Relaxed structures from a DFT study of a free-standing (111) film of 5 cation layers cut from monoclinic (P21/c) ZrO2; with 4 HF taken up on each face per 49 Å² cell

They can include metastable forms, forms that only their symmetry keeps from distorting, and reference structures, such as a clean host or a free molecule. Many lattices were held, and may come from another functional. Learned potentials proposed many of the starting structures, and made any amorphous part.

A film (8 F, 8 H, 40 O and 20 Zr atoms), relaxed in r2SCAN+rVV10:
76
Lattice="7.3283 0 0 -3.1496 6.743 0 0 0 29.4" pbc="T T F"
F 5.155 0.949 6.981
H 5.82 3.167 7.023
F 1.441 2.035 7.082
H 0.054 2.701 7.116
H 1.702 5.381 7.085
F 4.092 4.496 7.329
H -1.815 5.733 7.259
O -0.657 3.316 7.46
O -1.092 6.069 7.815
O 1.652 5.305 8.047
F -0.189 0.678 8.501
O 3.6 2.088 8.737
Zr 5.089 0.633 8.92
Zr 1.81 1.136 8.861
Zr 3.28 4.126 9.12
Zr -0.195 4.625 9.172
O 1.303 3.192 9.565
O 5.245 4.3 9.755
O 0.144 6.571 9.914
O 2.852 5.847 10.236
O 5.708 1.688 10.587
O 1.172 0.931 10.912
O 3.333 3.277 11.187
O -0.111 4.387 11.352
Zr 5.3 3.38 11.716
Zr 1.415 2.923 11.796
Zr 6.569 0.188 11.888
Zr -0.474 6.49 12.028
O -2.385 5.502 12.379
O 1.498 6.662 12.573
O -0.47 2.18 12.791
O 2.346 1.472 13.1
O 1.869 3.99 13.496
O 4.706 3.251 13.766
O -0.403 5.595 13.977
O 3.481 6.677 14.157
Zr -2.33 5.233 14.61
Zr 1.573 5.73 14.556
Zr 6.264 2.038 14.844
Zr 2.839 2.535 14.79
O 4.356 1.09 15.243
O 0.912 2.172 15.422
O 3.131 4.516 15.634
O -1.36 3.777 15.904
O -1.837 6.295 16.3
O 0.979 5.587 16.609
O 6.34 1.105 16.827
O 2.895 2.266 17.021
Zr 0.983 1.277 17.371
Zr 4.418 0.836 17.512
Zr -0.905 4.844 17.604
Zr 2.539 4.387 17.684
O 0.621 3.38 18.047
O 4.506 4.489 18.213
O 2.487 0.093 18.488
O 2.13 6.079 18.812
O 4.986 1.92 19.164
O 0.366 1.196 19.486
O 2.594 3.467 19.645
O -0.793 4.576 19.835
Zr 0.705 3.142 20.227
Zr 4.558 3.641 20.28
Zr 5.9 0.391 20.479
Zr -1.3 6.631 20.539
O 4.239 5.679 20.663
F 3.849 0.346 20.899
O -1.142 2.463 21.352
O 1.601 1.698 21.585
O 1.167 4.451 21.939
H 2.324 2.034 22.142
F 3.745 3.272 22.071
H 6.136 2.386 22.314
H 0.457 5.066 22.285
F -0.931 5.732 22.318
F 5.834 0.079 22.419
H 2.019 4.595 22.378

A film (8 F, 8 H, 40 O and 20 Zr atoms), relaxed in r2SCAN+rVV10:
76
Lattice="7.3283 0 0 -3.1496 6.743 0 0 0 30" pbc="T T F"
H 2.267 2.494 6.999
O 1.529 2.048 7.429
H 0.722 2.618 7.409
F 5.081 0.828 7.511
H 1.694 5.462 7.692
H -1.871 5.729 7.846
F 3.973 4.56 7.887
F -0.494 3.501 8.049
O -1.177 6.1 8.418
O 1.627 5.327 8.646
F -0.196 0.963 9.017
O 3.576 2.086 9.265
Zr 5.095 0.653 9.463
Zr 1.815 1.129 9.503
Zr 3.278 4.144 9.705
Zr -0.215 4.599 9.69
O 1.329 3.191 10.145
O 5.236 4.275 10.326
O 0.14 6.581 10.489
O 2.932 5.914 10.747
O 5.665 1.687 11.185
O 1.169 0.932 11.496
O 3.324 3.315 11.775
O -0.114 4.372 11.923
Zr 5.304 3.381 12.291
Zr 1.417 2.929 12.38
Zr 6.565 0.197 12.469
Zr -0.468 6.47 12.601
O -2.383 5.508 12.958
O 1.511 6.608 13.135
O -0.464 2.167 13.372
O 2.373 1.466 13.664
O 1.861 3.972 14.09
O 4.713 3.246 14.346
O -0.399 5.591 14.559
O 3.481 6.668 14.742
Zr 1.58 5.716 15.14
Zr -2.324 5.225 15.188
Zr 6.271 2.029 15.427
Zr 2.846 2.519 15.367
O 4.365 1.077 15.818
O 0.922 2.148 15.999
O 3.138 4.502 16.215
O -1.348 3.768 16.482
O -1.835 6.28 16.885
O 0.986 5.576 17.191
O 6.345 1.1 17.411
O 2.902 2.25 17.601
Zr 0.991 1.263 17.953
Zr 4.425 0.823 18.094
Zr -0.899 4.831 18.185
Zr 2.545 4.373 18.265
O 0.629 3.367 18.627
O 4.513 4.47 18.793
O 2.494 0.079 19.07
O 2.14 6.065 19.392
O 4.989 1.903 19.749
O 0.373 1.183 20.067
O 2.6 3.454 20.226
O -0.786 4.56 20.415
Zr 0.712 3.128 20.808
Zr 4.565 3.627 20.861
Zr 5.906 0.376 21.061
Zr -1.293 6.617 21.119
O 4.245 5.665 21.241
F 3.857 0.327 21.483
O -1.135 2.448 21.934
O 1.611 1.684 22.165
O 1.174 4.435 22.522
H 2.333 2.02 22.721
F 3.754 3.258 22.654
H 6.144 2.372 22.896
H 0.462 5.049 22.865
F -0.927 5.712 22.895
F 5.842 0.061 23.001
H 2.026 4.587 22.958

A film (8 F, 8 H, 40 O and 20 Zr atoms), relaxed in r2SCAN+rVV10:
76
Lattice="7.3283 0 0 -3.1496 6.743 0 0 0 30.6" pbc="T T F"
H 2.265 2.52 7.024
O 1.523 2.073 7.448
H 0.717 2.645 7.426
F 5.064 0.851 7.526
H 1.678 5.48 7.71
F 3.955 4.569 7.901
H -1.882 5.75 7.859
F -0.5 3.529 8.061
O -1.194 6.121 8.437
O 1.613 5.35 8.665
F -0.212 0.994 9.032
O 3.562 2.105 9.287
Zr 5.081 0.674 9.479
Zr 1.801 1.15 9.521
Zr 3.264 4.165 9.723
Zr -0.229 4.619 9.708
O 1.315 3.212 10.163
O 5.223 4.291 10.342
O 0.125 6.599 10.507
O 2.924 5.938 10.76
O 5.647 1.705 11.206
O 1.155 0.953 11.513
O 3.308 3.343 11.794
O -0.129 4.391 11.943
Zr 5.289 3.401 12.309
Zr 1.404 2.948 12.398
Zr 6.551 0.216 12.486
Zr -0.482 6.49 12.619
O -2.396 5.529 12.977
O 1.5 6.617 13.151
O -0.477 2.183 13.389
O 2.368 1.488 13.677
O 1.841 3.985 14.112
O 4.701 3.266 14.365
O -0.415 5.623 14.582
O 3.467 6.686 14.766
Zr -2.337 5.246 15.212
Zr 1.568 5.731 15.157
Zr 6.259 2.047 15.442
Zr 2.835 2.533 15.388
O 4.359 1.092 15.833
O 0.913 2.155 16.017
O 3.126 4.512 16.235
O -1.342 3.793 16.486
O -1.869 6.29 16.923
O 0.976 5.595 17.21
O 6.326 1.161 17.448
O 2.894 2.249 17.622
Zr 0.98 1.288 17.98
Zr 4.425 0.819 18.113
Zr -0.905 4.829 18.201
Zr 2.539 4.377 18.29
O 0.629 3.388 18.656
O 4.519 4.434 18.805
O 2.494 0.082 19.086
O 2.181 6.073 19.393
O 4.904 1.84 19.839
O 0.374 1.179 20.092
O 2.605 3.487 20.258
O -0.815 4.565 20.437
Zr 0.729 3.159 20.892
Zr 4.565 3.612 20.876
Zr 5.897 0.361 21.12
Zr -1.301 6.627 21.078
O 4.266 5.672 21.312
F 3.861 0.04 21.567
O -1.113 2.428 21.935
O 1.694 1.656 22.162
F 1 4.249 22.539
H 2.383 2.027 22.74
F 3.873 3.208 22.699
H 6.15 2.297 22.89
F 5.915 0.183 23.072
H -0.216 5.133 23.172
O -1.022 5.705 23.151
H -1.763 5.258 23.576
